Relaxed structures: YOBr on BiClTe

In the stack, the two sheets are strained by up to about 3% to share a cell.

The stack (Bi11Br24Cl11O24Te11Y24), relaxed in r2SCAN+rVV10:
105
Lattice="11.3475 0 0 0.3975 15.2896 0 0 0 26.6482" pbc="T T F"
Cl 2.424 0.44 7.007
Cl 9.683 1.837 7.009
Cl 5.593 3.227 7.012
Cl 1.5 4.616 7.008
Cl 8.756 6.01 7.009
Cl 4.665 7.395 7.01
Cl 0.574 8.787 7.013
Cl 7.83 10.181 7.012
Cl 3.743 11.563 7.009
Cl 10.998 12.954 7.01
Cl 6.916 14.35 7.01
Bi 7.259 1.383 8.624
Bi 3.169 2.774 8.614
Bi 10.424 4.166 8.616
Bi 6.337 5.554 8.624
Bi 2.245 6.946 8.618
Bi 9.501 8.334 8.625
Bi 5.413 9.725 8.628
Bi 1.321 11.114 8.625
Bi 8.579 12.503 8.63
Bi 4.489 13.894 8.623
Bi 0.398 15.283 8.62
Te 4.839 0.941 10.381
Te 0.749 2.343 10.363
Te 8.001 3.731 10.383
Te 3.906 5.109 10.371
Te 11.161 6.515 10.371
Te 7.073 7.897 10.391
Te 2.982 9.284 10.382
Te 10.243 10.681 10.39
Te 6.155 12.065 10.395
Te 2.073 13.458 10.381
Te 9.328 14.852 10.388
Br 8.027 5.903 14.048
Br 0.563 9.722 14.049
Br 8.124 9.728 14.049
Br 4.436 13.553 14.047
Br 0.352 2.076 14.086
Br 4.133 2.094 14.061
Br 7.922 2.073 14.054
Br 0.47 5.893 14.075
Br 4.247 5.917 14.076
Br 4.35 9.731 14.06
Br 0.646 13.549 14.059
Br 8.217 13.543 14.055
Y 2.201 0.17 15.722
Y 5.985 0.169 15.719
Y 9.766 0.169 15.721
Y 2.301 3.993 15.724
Y 6.084 3.993 15.721
Y 9.866 3.992 15.722
Y 2.401 7.816 15.722
Y 6.183 7.816 15.72
Y 9.964 7.816 15.72
Y 2.5 11.637 15.72
Y 6.283 11.637 15.718
Y 10.064 11.638 15.719
O 6.034 2.081 16.85
O 10.015 9.726 16.85
O 6.331 13.548 16.85
O 0.31 0.169 16.866
O 4.093 0.17 16.863
O 7.875 0.169 16.865
O 2.252 2.081 16.853
O 9.815 2.081 16.853
O 0.409 3.992 16.867
O 4.193 3.993 16.866
O 7.974 3.992 16.864
O 2.351 5.905 16.854
O 6.135 5.904 16.851
O 9.915 5.904 16.85
O 0.509 7.815 16.864
O 4.292 7.816 16.866
O 8.075 7.815 16.864
O 2.45 9.727 16.851
O 6.234 9.727 16.851
O 0.608 11.637 16.863
O 4.391 11.638 16.863
O 8.174 11.637 16.864
O 2.55 13.548 16.85
O 10.114 13.548 16.851
Y 0.36 2.081 18
Y 4.143 2.081 18
Y 7.925 2.081 18
Y 0.459 5.904 18
Y 4.242 5.904 18
Y 8.024 5.904 18
Y 0.559 9.726 17.999
Y 4.342 9.726 18
Y 8.124 9.726 18
Y 0.658 13.548 18
Y 4.441 13.548 17.999
Y 8.223 13.548 18
Br 2.2 0.17 19.655
Br 5.982 0.17 19.655
Br 9.764 0.17 19.655
Br 2.299 3.992 19.655
Br 6.082 3.992 19.655
Br 9.864 3.993 19.655
Br 2.398 7.815 19.655
Br 6.181 7.815 19.655
Br 9.963 7.815 19.655
Br 2.498 11.637 19.655
Br 6.28 11.637 19.655
Br 10.063 11.637 19.655
